Relaxed surfaces of TiSSe (Imma)

Miller indices refer to the conventional cell with roughly a = 7.2 Å, b = 7.0 Å, c = 9.9 Å. A slab's termination, or an adsorbate's site, needn't be the most stable one. Unless it was free, the lattice is the bulk crystal's, which may come from another functional.

A (110) slab with CO2H added as an adsorbate (1 C, 1 H, 2 O, 8 S, 8 Se and 8 Ti atoms), relaxed in r2SCAN with the first 12 atoms held:
28
Lattice="7.0885 0 0 0.0952 7.0878 0 0 0 22.4411" pbc="T T F"
Se 5.514 1.981 5.842
Se 1.979 5.396 6.092
S 5.504 5.305 6.161
S 1.965 2.065 6.285
Ti 7.12 3.719 6.434
Ti 3.868 3.691 6.481
Ti 1.964 1.894 8.597
Se 3.807 0.12 8.698
Ti 2 5.591 8.676
S 0.276 0.168 8.771
S 3.66 3.665 8.75
Se 0.183 3.711 8.852
Ti 0.293 0.231 11.18
Ti 3.663 0.185 11.208
S 1.999 1.854 11.186
Se 2.056 5.428 11.239
S 5.636 5.587 11.205
Se 5.518 2.008 11.267
Ti 5.713 5.552 13.436
S 0.141 0.171 13.708
Ti 5.648 1.924 13.728
S 3.782 3.738 13.694
Se 3.795 0.09 13.841
Se 0.125 3.783 14.249
C 3.859 3.123 15.33
O 4.786 2.356 15.63
H 2.178 3.852 15.767
O 2.922 3.391 16.205

A (110) slab with CO2H added as an adsorbate (1 C, 1 H, 2 O, 8 S, 8 Se and 8 Ti atoms), relaxed in r2SCAN with the first 12 atoms held:
28
Lattice="7.0885 0 0 0.0952 7.0878 0 0 0 22.4411" pbc="T T F"
Se 5.514 1.981 5.842
Se 1.979 5.396 6.092
S 5.504 5.305 6.161
S 1.965 2.065 6.285
Ti 7.12 3.719 6.434
Ti 3.868 3.691 6.481
Ti 1.964 1.894 8.597
Se 3.807 0.12 8.698
Ti 2 5.591 8.676
S 0.276 0.168 8.771
S 3.66 3.665 8.75
Se 0.183 3.711 8.852
Ti 0.277 0.189 11.214
Ti 3.665 0.233 11.188
S 1.976 1.849 11.172
Se 2.094 5.433 11.237
S 5.591 5.577 11.22
Se 5.53 2.017 11.278
Ti 5.616 5.533 13.454
S 0.119 0.1 13.666
Ti 5.541 1.938 13.743
Se 0.6 3.764 13.711
Se 3.78 0.197 13.887
S 4.266 3.822 14.294
C 0.404 2.923 15.409
O 6.503 2.222 15.637
H 2.117 3.511 15.923
O 1.369 3.008 16.296

A (110) slab with CO2H added as an adsorbate (1 C, 1 H, 2 O, 8 S, 8 Se and 8 Ti atoms), relaxed in r2SCAN with the first 12 atoms held:
28
Lattice="7.0885 0 0 0.0952 7.0878 0 0 0 22.4411" pbc="T T F"
Se 5.514 1.981 5.842
Se 1.979 5.396 6.092
S 5.504 5.305 6.161
S 1.965 2.065 6.285
Ti 7.12 3.719 6.434
Ti 3.868 3.691 6.481
Ti 1.964 1.894 8.597
Se 3.807 0.12 8.698
Ti 2 5.591 8.676
S 0.276 0.168 8.771
S 3.66 3.665 8.75
Se 0.183 3.711 8.852
S 1.986 1.877 11.105
Se 2.073 5.415 11.214
Ti 0.2 0.219 11.313
Ti 3.747 0.218 11.308
Se 5.527 2.043 11.305
S 5.618 5.641 11.41
S 0.254 0.223 13.614
Se 3.647 0.257 13.744
Ti 5.623 2.123 13.906
Ti 5.671 5.495 13.863
Se 0.329 3.766 13.96
S 4.072 3.815 14.026
O 5.651 1.369 15.781
O 5.726 6.206 15.765
C 5.66 0.238 16.332
H 5.695 0.231 17.429

A (110) slab (8 S, 8 Se and 8 Ti atoms), relaxed in r2SCAN with the first 12 atoms held:
24
Lattice="7.0885 0 0 0.0952 7.0878 0 0 0 22.4411" pbc="T T F"
Se 5.514 1.981 5.842
Se 1.979 5.396 6.092
S 5.504 5.305 6.161
S 1.965 2.065 6.285
Ti 7.12 3.719 6.434
Ti 3.868 3.691 6.481
Ti 1.964 1.894 8.597
Se 3.807 0.12 8.698
Ti 2 5.591 8.676
S 0.276 0.168 8.771
S 3.66 3.665 8.75
Se 0.183 3.711 8.852
Se 5.531 1.993 11.091
S 1.986 1.853 11.171
Se 2.08 5.41 11.242
S 5.623 5.605 11.192
Ti 0.243 0.19 11.341
Ti 3.634 0.2 11.266
Ti 5.53 2.141 13.509
Ti 5.596 5.392 13.459
S 0.065 0.186 13.654
Se 3.823 0.216 13.848
S 3.963 3.777 13.786
Se 0.196 3.725 14.104
